Relaxed structures from a DFT study of the (103) twin boundary in MnP-type NiSi

They can include metastable forms and reference structures, such as a clean host or a free molecule. Learned potentials proposed many of the starting structures, and made any amorphous part.

One form of the boundary (64 Ni and 64 Si atoms), relaxed in r2SCAN:
128
Lattice="3.3447 0 0 0 16.3131 0 0 0 28.1647" pbc="T T T"
Si 0 0.032 0.117
Si 1.672 12.964 0.33
Ni 1.672 1.372 0.979
Si 0 3.063 0.965
Ni 0 9.425 0.957
Si 1.672 5.094 1.211
Ni 0 6.784 1.197
Ni 1.672 15.045 1.22
Si 0 11.505 1.846
Si 1.672 8.125 2.06
Ni 0 4.647 2.747
Ni 1.672 12.853 2.706
Si 0 14.58 2.725
Ni 1.672 10.216 2.923
Si 1.672 0.308 2.975
Ni 0 2.031 2.979
Si 0 6.754 3.565
Si 1.672 3.377 3.868
Ni 1.672 8.078 4.397
Ni 0 16.167 4.489
Si 0 9.657 4.625
Si 1.672 11.752 4.685
Ni 0 13.527 4.719
Ni 1.672 5.475 4.772
Si 0 1.973 5.323
Si 1.672 14.826 5.594
Ni 0 11.412 6.112
Ni 1.672 3.276 6.228
Si 0 5.058 6.326
Ni 1.672 0.617 6.364
Si 1.672 7.12 6.448
Ni 1.672 9.552 6.548
Si 0 13.419 7.08
Si 0 0.143 7.806
Si 0 10.267 8.053
Ni 1.672 12.03 8.053
Ni 1.672 14.71 8.076
Si 1.672 2.11 8.206
Ni 0 3.873 8.206
Ni 0 6.553 8.183
Si 1.672 8.3 8.453
Si 1.672 5.262 9.179
Ni 0 1.395 9.711
Si 0 15.277 9.811
Ni 0 8.773 9.895
Si 1.672 13.215 9.933
Ni 0 11.433 10.031
Ni 1.672 3.256 10.147
Si 0 6.669 10.665
Si 1.672 10.13 10.936
Ni 1.672 5.37 11.539
Ni 0 13.631 11.486
Si 1.672 1.5 11.634
Si 0 3.595 11.574
Ni 1.672 8.01 11.77
Ni 0 16.235 11.862
Si 0 11.534 12.391
Si 1.672 14.911 12.694
Ni 0 2.06 13.336
Si 0 8.464 13.284
Ni 1.672 10.188 13.28
Si 1.672 6.423 13.534
Ni 1.672 12.804 13.512
Ni 0 4.696 13.552
Si 0 16.281 14.199
Si 1.672 3.349 14.413
Ni 0 6.888 15.039
Si 0 13.251 15.048
Ni 1.672 14.941 15.061
Ni 1.672 1.268 15.302
Ni 0 9.529 15.28
Si 1.672 11.219 15.294
Si 0 4.808 15.929
Si 1.672 8.188 16.142
Si 0 1.733 16.807
Ni 1.672 3.46 16.789
Ni 0 11.666 16.83
Ni 1.672 6.097 17.005
Ni 0 14.282 17.062
Si 1.672 16.006 17.057
Si 0 9.559 17.648
Si 1.672 12.936 17.951
Ni 1.672 8.235 18.479
Ni 0 0.146 18.572
Si 0 6.657 18.708
Ni 0 2.786 18.802
Si 1.672 4.561 18.767
Ni 1.672 10.838 18.855
Si 0 14.34 19.406
Si 1.672 1.488 19.677
Ni 0 4.901 20.194
Ni 1.672 13.037 20.311
Si 0 11.255 20.409
Ni 1.672 15.696 20.446
Si 1.672 9.193 20.531
Ni 1.672 6.761 20.63
Si 0 2.894 21.162
Si 0 16.17 21.888
Ni 1.672 4.284 22.136
Si 0 6.046 22.135
Ni 1.672 1.604 22.158
Ni 0 9.76 22.265
Ni 0 12.44 22.288
Si 1.672 14.203 22.288
Si 1.672 8.013 22.535
Si 1.672 11.051 23.262
Ni 0 14.918 23.793
Si 0 1.036 23.893
Si 1.672 3.098 24.015
Ni 0 7.54 23.977
Ni 0 4.881 24.113
Ni 1.672 13.057 24.23
Si 0 9.644 24.747
Si 1.672 6.183 25.018
Ni 0 2.682 25.569
Ni 1.672 10.943 25.622
Si 0 12.718 25.657
Si 1.672 14.813 25.716
Ni 0 0.078 25.945
Ni 1.672 8.303 25.852
Si 0 4.78 26.473
Si 1.672 1.403 26.776
Ni 1.672 6.125 27.362
Si 0 7.849 27.366
Ni 0 14.253 27.419
Ni 1.672 3.509 27.594
Si 1.672 9.89 27.616
Ni 0 11.617 27.635

One form of the boundary (64 Ni and 64 Si atoms), relaxed in r2SCAN:
128
Lattice="3.3447 0 0 0 16.3131 0 0 0 28.1275" pbc="T T T"
Si 0 0.047 0.084
Si 1.672 12.953 0.362
Ni 1.672 1.368 0.961
Si 0 3.072 0.991
Ni 0 9.424 0.981
Si 1.672 5.097 1.245
Ni 0 6.784 1.227
Ni 1.672 15.05 1.214
Si 0 11.503 1.875
Si 1.672 8.127 2.085
Ni 1.672 12.859 2.723
Si 0 14.588 2.724
Ni 0 4.648 2.783
Ni 1.672 10.22 2.947
Si 1.672 0.315 2.968
Ni 0 2.031 2.993
Si 0 6.759 3.592
Si 1.672 3.368 3.895
Ni 1.672 8.085 4.422
Ni 0 16.166 4.488
Si 0 9.666 4.65
Si 1.672 11.763 4.704
Ni 0 13.535 4.721
Ni 1.672 5.476 4.792
Si 0 1.949 5.36
Si 1.672 14.837 5.578
Ni 0 11.435 6.13
Ni 1.672 3.273 6.243
Si 0 5.058 6.343
Ni 1.672 0.605 6.4
Si 1.672 7.123 6.466
Ni 1.672 9.572 6.56
Si 0 13.449 7.1
Si 0 0.031 7.93
Ni 1.672 14.726 8.026
Si 0 10.298 8.07
Ni 1.672 12.067 8.071
Si 1.672 2.099 8.201
Ni 0 3.871 8.22
Ni 0 6.565 8.194
Si 1.672 8.321 8.461
Si 1.672 5.268 9.184
Ni 0 1.388 9.735
Ni 0 8.792 9.904
Si 1.672 13.267 9.948
Ni 0 11.467 10.042
Si 1.672 15.934 10.062
Ni 1.672 3.253 10.152
Si 0 6.685 10.665
Si 1.672 10.149 10.939
Ni 1.672 5.383 11.543
Ni 0 13.587 11.515
Si 0 3.634 11.571
Si 1.672 1.597 11.732
Ni 1.672 8.023 11.775
Ni 0 16.198 11.77
Si 0 11.531 12.406
Si 1.672 14.855 12.631
Ni 0 2.057 13.339
Si 0 8.468 13.291
Ni 1.672 10.182 13.288
Si 1.672 6.432 13.539
Ni 1.672 12.783 13.54
Ni 0 4.702 13.561
Si 0 16.266 14.148
Si 1.672 3.36 14.426
Ni 0 6.889 15.044
Ni 1.672 14.945 15.024
Si 0 13.241 15.055
Ni 1.672 1.263 15.277
Ni 0 9.529 15.291
Si 1.672 11.216 15.309
Si 0 4.81 15.939
Si 1.672 8.186 16.149
Si 0 1.726 16.788
Ni 1.672 3.454 16.787
Ni 0 11.666 16.846
Ni 1.672 6.093 17.011
Si 1.672 15.999 17.032
Ni 0 14.282 17.057
Si 0 9.554 17.656
Si 1.672 12.945 17.959
Ni 1.672 8.228 18.486
Ni 0 0.147 18.552
Si 0 6.647 18.713
Ni 0 2.778 18.784
Si 1.672 4.55 18.768
Ni 1.672 10.838 18.856
Si 0 14.364 19.423
Si 1.672 1.476 19.641
Ni 0 4.878 20.194
Ni 1.672 13.041 20.307
Si 0 11.255 20.407
Si 1.672 9.19 20.53
Ni 1.672 15.708 20.464
Ni 1.672 6.741 20.624
Si 0 2.864 21.163
Si 0 16.282 21.993
Ni 1.672 1.587 22.09
Ni 1.672 4.246 22.135
Si 0 6.015 22.134
Ni 0 9.749 22.258
Ni 0 12.443 22.284
Si 1.672 14.214 22.265
Si 1.672 7.992 22.525
Si 1.672 11.045 23.248
Ni 0 14.925 23.798
Si 1.672 3.046 24.012
Ni 0 7.521 23.967
Si 1.672 0.379 24.126
Ni 0 4.846 24.106
Ni 1.672 13.06 24.216
Si 0 9.628 24.729
Si 1.672 6.164 25.003
Ni 0 2.727 25.579
Ni 1.672 10.93 25.606
Si 0 12.679 25.635
Ni 0 0.115 25.834
Ni 1.672 8.29 25.838
Si 1.672 14.716 25.796
Si 0 4.782 26.47
Si 1.672 1.458 26.695
Ni 1.672 6.131 27.352
Si 0 7.846 27.355
Ni 0 14.256 27.403
Ni 1.672 3.53 27.604
Si 1.672 9.881 27.603
Ni 0 11.612 27.625

One form of the boundary (64 Ni and 64 Si atoms), relaxed in r2SCAN:
128
Lattice="3.3447 0 0 0 16.3131 0 0 0 28.1863" pbc="T T T"
Si 0 0.079 0.104
Si 1.672 12.995 0.353
Ni 1.672 1.418 0.972
Si 0 3.117 0.961
Ni 0 9.484 0.965
Si 1.672 5.155 1.213
Ni 0 6.847 1.197
Ni 1.672 15.087 1.208
Si 0 11.557 1.867
Si 1.672 8.184 2.064
Ni 0 4.703 2.742
Ni 1.672 12.905 2.728
Si 0 14.621 2.734
Ni 1.672 10.271 2.941
Si 1.672 0.348 2.966
Ni 0 2.074 2.963
Si 0 6.811 3.56
Si 1.672 3.423 3.838
Ni 1.672 8.132 4.401
Ni 0 16.206 4.481
Si 0 9.714 4.638
Ni 1.672 5.523 4.747
Si 1.672 11.808 4.709
Ni 0 13.588 4.757
Si 0 2.011 5.307
Si 1.672 14.895 5.644
Ni 0 11.459 6.139
Ni 1.672 3.339 6.18
Si 0 5.104 6.298
Ni 1.672 0.693 6.376
Si 1.672 7.139 6.438
Ni 1.672 9.573 6.565
Si 0 13.474 7.125
Si 0 0.272 7.953
Si 0 10.247 8.055
Ni 1.672 12.009 8.061
Ni 1.672 14.768 8.136
Si 1.672 2.208 8.153
Ni 0 3.903 8.18
Ni 0 6.539 8.192
Si 1.672 8.281 8.455
Si 1.672 5.226 9.194
Ni 1.672 0.482 9.762
Ni 0 8.723 9.901
Si 0 15.117 9.862
Ni 0 11.353 10.049
Si 1.672 13.091 9.983
Ni 1.672 3.181 10.127
Si 0 6.625 10.677
Si 1.672 10.06 10.955
Ni 0 13.536 11.533
Si 0 3.583 11.574
Ni 1.672 5.327 11.554
Si 1.672 1.557 11.764
Ni 1.672 7.951 11.79
Ni 0 16.177 11.849
Si 0 11.448 12.42
Si 1.672 14.843 12.704
Ni 0 2.021 13.346
Si 0 8.399 13.3
Ni 1.672 10.114 13.3
Ni 1.672 12.739 13.529
Ni 0 4.654 13.573
Si 1.672 6.37 13.554
Si 0 16.234 14.198
Si 1.672 3.319 14.446
Ni 0 6.829 15.058
Si 0 13.196 15.054
Ni 1.672 14.895 15.065
Ni 1.672 1.226 15.301
Ni 0 9.466 15.29
Si 1.672 11.158 15.306
Si 0 4.756 15.96
Si 1.672 8.129 16.157
Si 0 1.692 16.827
Ni 1.672 3.408 16.821
Ni 0 11.61 16.835
Ni 1.672 6.043 17.034
Ni 0 14.239 17.056
Si 1.672 15.965 17.059
Si 0 9.502 17.653
Si 1.672 12.89 17.931
Ni 1.672 8.181 18.494
Ni 0 0.108 18.574
Si 0 6.599 18.731
Si 1.672 4.505 18.802
Ni 1.672 10.79 18.841
Ni 0 2.725 18.85
Si 0 14.302 19.4
Si 1.672 1.418 19.737
Ni 0 4.854 20.232
Ni 1.672 12.974 20.274
Si 0 11.209 20.391
Si 1.672 9.174 20.532
Ni 1.672 15.62 20.469
Ni 1.672 6.741 20.658
Si 0 2.839 21.218
Si 0 16.041 22.046
Si 0 6.066 22.148
Ni 1.672 1.545 22.229
Ni 1.672 4.305 22.154
Si 1.672 14.105 22.246
Ni 0 9.774 22.285
Ni 0 12.41 22.273
Si 1.672 8.032 22.548
Si 1.672 11.087 23.287
Ni 1.672 15.831 23.855
Si 0 1.196 23.956
Ni 0 7.59 23.994
Si 1.672 3.223 24.076
Ni 0 4.96 24.142
Ni 1.672 13.132 24.22
Si 0 9.688 24.77
Si 1.672 6.253 25.048
Ni 0 2.777 25.627
Ni 1.672 10.986 25.647
Si 0 12.73 25.667
Ni 0 0.136 25.943
Ni 1.672 8.362 25.883
Si 1.672 14.756 25.857
Si 0 4.865 26.513
Si 1.672 1.47 26.797
Ni 1.672 6.199 27.393
Si 0 7.914 27.393
Ni 0 14.292 27.439
Ni 1.672 3.574 27.622
Si 1.672 9.943 27.647
Ni 0 11.659 27.666

One form of the boundary (64 Ni and 64 Si atoms), relaxed in r2SCAN:
128
Lattice="3.3447 0 0 0 16.3131 0 0 0 28.0451" pbc="T T T"
Ni 1.672 4.649 0.485
Si 0 6.368 0.493
Ni 0 12.747 0.474
Ni 1.672 2.016 0.735
Si 1.672 8.406 0.722
Ni 0 10.121 0.699
Si 0 14.833 1.371
Si 1.672 11.456 1.58
Ni 0 7.947 2.233
Si 0 1.548 2.251
Ni 1.672 16.158 2.266
Si 1.672 3.596 2.481
Ni 0 5.313 2.498
Ni 1.672 13.543 2.498
Si 0 10.046 3.061
Si 1.672 6.633 3.337
Ni 1.672 11.355 3.944
Ni 0 3.151 3.985
Si 0 13.077 4.025
Ni 1.672 8.727 4.138
Ni 0 0.498 4.282
Si 1.672 15.092 4.276
Si 0 5.248 4.892
Si 1.672 1.873 5.047
Si 0 8.212 5.667
Ni 1.672 3.988 5.85
Ni 1.672 6.608 5.752
Si 1.672 10.268 5.932
Ni 0 14.7 5.858
Ni 0 12.002 5.951
Si 0 0.533 6.604
Si 1.672 13.497 6.866
Si 1.672 2.216 7.455
Ni 0 9.609 7.45
Ni 0 3.751 7.748
Si 1.672 5.331 7.735
Si 1.672 7.877 7.817
Ni 1.672 11.491 7.867
Si 0 15.044 8.312
Ni 0 1.412 8.753
Ni 1.672 13.632 9.214
Ni 0 5.621 9.314
Si 0 11.901 9.281
Ni 0 8.176 9.522
Si 1.672 9.865 9.47
Ni 1.672 16.115 9.565
Si 0 3.451 10.002
Si 1.672 6.822 10.399
Ni 1.672 2.084 10.924
Si 0 0.38 11.012
Ni 0 10.311 11.067
Ni 1.672 4.676 11.199
Ni 0 12.937 11.286
Si 1.672 14.633 11.282
Si 0 8.206 11.897
Si 1.672 11.595 12.142
Si 0 5.134 12.719
Ni 1.672 6.853 12.743
Ni 0 15.088 12.811
Si 1.672 3.091 12.933
Ni 0 1.4 13.032
Ni 1.672 9.508 13.011
Si 0 13.001 13.651
Si 1.672 0.083 13.911
Ni 0 3.566 14.496
Si 0 9.945 14.515
Ni 1.672 11.664 14.507
Ni 0 6.192 14.721
Si 1.672 7.907 14.745
Ni 1.672 14.297 14.758
Si 0 1.481 15.394
Si 1.672 4.857 15.603
Ni 1.672 0.155 16.289
Ni 0 8.366 16.256
Si 0 14.765 16.274
Ni 1.672 2.77 16.521
Ni 0 11 16.521
Si 1.672 12.717 16.504
Si 0 6.267 17.084
Si 1.672 9.681 17.36
Si 0 3.236 18.047
Ni 1.672 4.958 17.967
Ni 0 13.162 18.007
Ni 1.672 7.586 18.16
Si 1.672 1.221 18.298
Ni 0 15.815 18.305
Si 0 11.065 18.915
Si 1.672 14.44 19.069
Si 0 8.101 19.689
Ni 1.672 9.705 19.775
Ni 0 1.613 19.881
Ni 1.672 12.326 19.872
Ni 0 4.311 19.974
Si 1.672 6.045 19.954
Si 0 15.78 20.627
Si 1.672 2.817 20.889
Ni 0 6.704 21.473
Si 1.672 14.097 21.478
Si 1.672 8.436 21.839
Si 1.672 10.982 21.757
Ni 0 12.562 21.77
Ni 1.672 4.822 21.889
Si 0 1.269 22.334
Ni 0 14.901 22.776
Ni 1.672 2.682 23.236
Si 0 4.412 23.304
Ni 0 10.692 23.337
Si 1.672 6.448 23.493
Ni 0 8.137 23.545
Ni 1.672 0.198 23.587
Si 0 12.862 24.025
Si 1.672 9.492 24.422
Ni 1.672 14.229 24.946
Si 0 15.933 25.034
Ni 0 6.002 25.089
Ni 1.672 11.637 25.222
Si 1.672 1.681 25.305
Ni 0 3.377 25.309
Si 0 8.107 25.919
Si 1.672 4.718 26.165
Si 0 11.179 26.742
Ni 0 1.225 26.833
Ni 1.672 9.46 26.766
Ni 1.672 6.805 27.033
Si 1.672 13.222 26.956
Ni 0 14.913 27.054
Si 0 3.312 27.673
Si 1.672 16.23 27.933

The cleaved cell (64 Ni and 64 Si atoms), relaxed in r2SCAN:
128
Lattice="3.3447 0 0 0 16.3131 0 0 0 41.1647" pbc="T T F"
Si 1.673 1.891 6.676
Ni 0 3.465 6.736
Ni 0 6.582 6.76
Si 1.673 8.077 6.939
Si 1.673 5.166 7.456
Ni 0 1.213 8.064
Ni 0 8.823 8.204
Si 0 15.224 8.174
Si 1.673 13.349 8.308
Ni 0 11.591 8.482
Ni 1.673 3.189 8.56
Si 0 6.684 9.032
Si 1.673 10.191 9.162
Ni 1.673 5.359 9.895
Si 0 3.607 9.964
Ni 0 13.683 9.992
Si 1.673 1.489 10.062
Ni 1.673 8.039 10.076
Ni 0 16.246 10.273
Si 0 11.561 10.753
Si 1.673 14.918 11.076
Si 0 8.491 11.595
Ni 1.673 10.211 11.592
Ni 0 2.074 11.73
Ni 0 4.713 11.932
Si 1.673 6.447 11.86
Ni 1.673 12.813 11.915
Si 0 16.299 12.597
Si 1.673 3.373 12.795
Ni 0 6.912 13.369
Si 0 13.26 13.424
Ni 1.673 14.959 13.452
Ni 0 9.535 13.615
Si 1.673 11.222 13.638
Ni 1.673 1.292 13.69
Si 0 4.835 14.293
Si 1.673 8.199 14.48
Si 0 1.759 15.189
Ni 1.673 3.486 15.17
Ni 0 11.671 15.196
Ni 1.673 6.115 15.367
Ni 0 14.297 15.438
Si 1.673 16.023 15.438
Si 0 9.568 15.994
Si 1.673 12.951 16.314
Ni 1.673 8.25 16.828
Ni 0 0.169 16.953
Si 1.673 4.585 17.142
Si 0 6.677 17.076
Ni 0 2.805 17.185
Ni 1.673 10.851 17.215
Si 0 14.358 17.777
Si 1.673 1.506 18.058
Ni 0 4.921 18.567
Ni 1.673 13.054 18.68
Si 0 11.269 18.769
Ni 1.673 15.713 18.826
Si 1.673 9.205 18.886
Ni 1.673 6.781 18.991
Si 0 2.915 19.544
Si 0 16.189 20.27
Ni 1.673 1.621 20.54
Ni 1.673 4.296 20.513
Si 0 6.064 20.504
Ni 0 9.777 20.625
Ni 0 12.453 20.652
Si 1.673 14.221 20.66
Si 1.673 8.032 20.895
Si 1.673 11.071 21.621
Ni 0 14.938 22.174
Si 0 1.049 22.279
Ni 0 7.556 22.339
Si 1.673 3.113 22.395
Ni 0 4.898 22.485
Ni 1.673 13.077 22.597
Si 0 9.663 23.106
Si 1.673 6.201 23.387
Ni 0 2.695 23.949
Ni 1.673 10.961 23.979
Si 0 12.742 24.023
Si 1.673 14.834 24.089
Ni 1.673 8.326 24.212
Ni 0 0.094 24.337
Si 0 4.794 24.851
Si 1.673 1.411 25.171
Ni 1.673 6.14 25.727
Si 0 7.867 25.726
Ni 0 14.272 25.797
Ni 1.673 3.515 25.968
Si 1.673 9.915 25.976
Ni 0 11.643 25.994
Si 0 0.042 26.685
Si 1.673 12.991 26.872
Ni 1.673 1.379 27.55
Si 0 3.065 27.527
Ni 0 9.449 27.474
Si 1.673 5.103 27.74
Ni 0 6.803 27.713
Ni 1.673 15.068 27.796
Si 0 11.53 28.37
Si 1.673 8.143 28.568
Ni 1.673 12.87 29.233
Ni 0 4.657 29.25
Si 0 14.604 29.305
Ni 1.673 10.231 29.435
Si 1.673 0.335 29.57
Ni 0 2.055 29.573
Si 0 6.761 30.089
Si 1.673 3.405 30.412
Ni 1.673 8.089 30.892
Si 0 9.646 31.103
Ni 0 16.196 31.089
Ni 1.673 5.527 31.172
Si 1.673 11.764 31.201
Ni 0 13.516 31.27
Si 0 2.034 32.003
Si 1.673 14.841 32.132
Ni 0 11.345 32.605
Ni 1.673 3.435 32.683
Si 0 5.192 32.857
Ni 1.673 0.666 32.96
Si 1.673 7.068 32.99
Ni 1.673 9.37 33.101
Si 0 13.323 33.708
Si 0 16.234 34.225
Ni 1.673 11.621 34.428
Ni 1.673 14.738 34.405
Si 0 10.047 34.489

The cleaved cell (64 Ni and 64 Si atoms), relaxed in r2SCAN:
128
Lattice="3.3447 0 0 0 16.3131 0 0 0 41.1647" pbc="T T F"
Si 0 15.213 6.992
Ni 0 1.217 7.094
Si 1.673 13.337 7.095
Ni 1.673 3.133 7.231
Ni 0 8.892 7.189
Ni 0 11.613 7.274
Si 0 6.729 7.812
Si 1.673 10.199 7.935
Si 0 3.725 8.502
Ni 1.673 5.425 8.598
Si 1.673 1.442 8.672
Ni 0 13.668 8.788
Ni 1.673 8.035 8.85
Ni 0 16.189 9.1
Si 0 11.542 9.536
Si 1.673 14.884 9.876
Ni 0 2.079 10.348
Si 0 8.465 10.363
Ni 1.673 10.19 10.362
Ni 0 4.675 10.617
Si 1.673 6.416 10.589
Ni 1.673 12.788 10.699
Si 0 0.006 11.373
Si 1.673 3.346 11.464
Ni 0 6.877 12.108
Si 0 13.242 12.197
Ni 1.673 14.945 12.227
Ni 1.673 1.286 12.415
Ni 0 9.521 12.371
Si 1.673 11.202 12.411
Si 0 4.794 12.99
Si 1.673 8.172 13.219
Si 0 1.745 13.917
Ni 1.673 3.463 13.878
Ni 0 11.653 13.966
Ni 1.673 6.084 14.087
Ni 0 14.28 14.202
Si 1.673 16.015 14.19
Si 0 9.541 14.738
Si 1.673 12.936 15.07
Ni 1.673 8.224 15.567
Ni 0 0.16 15.694
Si 0 6.646 15.791
Ni 0 2.788 15.916
Si 1.673 4.562 15.858
Ni 1.673 10.831 15.965
Si 0 14.344 16.529
Si 1.673 1.491 16.792
Ni 0 4.9 17.292
Ni 1.673 13.037 17.433
Si 0 11.25 17.516
Si 1.673 9.182 17.625
Ni 1.673 15.702 17.571
Ni 1.673 6.758 17.727
Si 0 2.9 18.279
Si 0 16.169 19.013
Ni 1.673 4.277 19.247
Si 0 6.043 19.235
Ni 1.673 1.602 19.274
Ni 0 9.755 19.373
Ni 0 12.431 19.4
Si 1.673 14.2 19.41
Si 1.673 8.009 19.632
Si 1.673 11.051 20.369
Ni 0 14.918 20.916
Si 0 1.032 21.019
Si 1.673 3.096 21.131
Ni 0 7.542 21.077
Ni 0 4.882 21.22
Ni 1.673 13.055 21.348
Si 0 9.644 21.853
Si 1.673 6.188 22.121
Ni 0 2.679 22.684
Ni 1.673 10.942 22.732
Si 0 12.72 22.777
Si 1.673 14.809 22.838
Ni 1.673 8.309 22.957
Ni 0 0.072 23.073
Si 0 4.78 23.581
Si 1.673 1.395 23.9
Ni 1.673 6.127 24.463
Si 0 7.852 24.467
Ni 0 14.246 24.545
Ni 1.673 3.504 24.697
Si 1.673 9.895 24.726
Ni 0 11.62 24.757
Si 0 0.022 25.415
Si 1.673 12.959 25.629
Si 0 3.052 26.244
Ni 0 9.431 26.23
Ni 1.673 1.364 26.272
Si 1.673 5.093 26.472
Ni 0 6.789 26.453
Ni 1.673 15.034 26.525
Si 0 11.504 27.145
Si 1.673 8.141 27.321
Ni 0 4.651 27.987
Ni 1.673 12.846 28.012
Si 0 14.576 28.04
Ni 1.673 10.229 28.228
Si 1.673 0.306 28.28
Ni 0 2.033 28.271
Si 0 6.76 28.812
Si 1.673 3.371 29.131
Ni 1.673 8.074 29.639
Ni 0 16.158 29.785
Si 0 9.635 29.928
Ni 1.673 5.482 29.964
Si 1.673 11.759 30.019
Ni 0 13.528 30.045
Si 0 1.955 30.65
Si 1.673 14.857 30.901
Ni 0 11.393 31.447
Ni 1.673 3.32 31.482
Si 0 5.063 31.487
Ni 1.673 0.654 31.683
Si 1.673 7.152 31.7
Ni 1.673 9.514 31.763
Si 0 13.424 32.465
Ni 1.673 11.962 33.227
Ni 1.673 14.792 33.163
Si 0 0.188 33.326
Ni 0 6.519 33.269
Ni 0 3.919 33.416
Si 0 10.149 33.394
Si 1.673 2.163 33.481
Si 1.673 8.247 33.834
Si 1.673 5.21 34.173
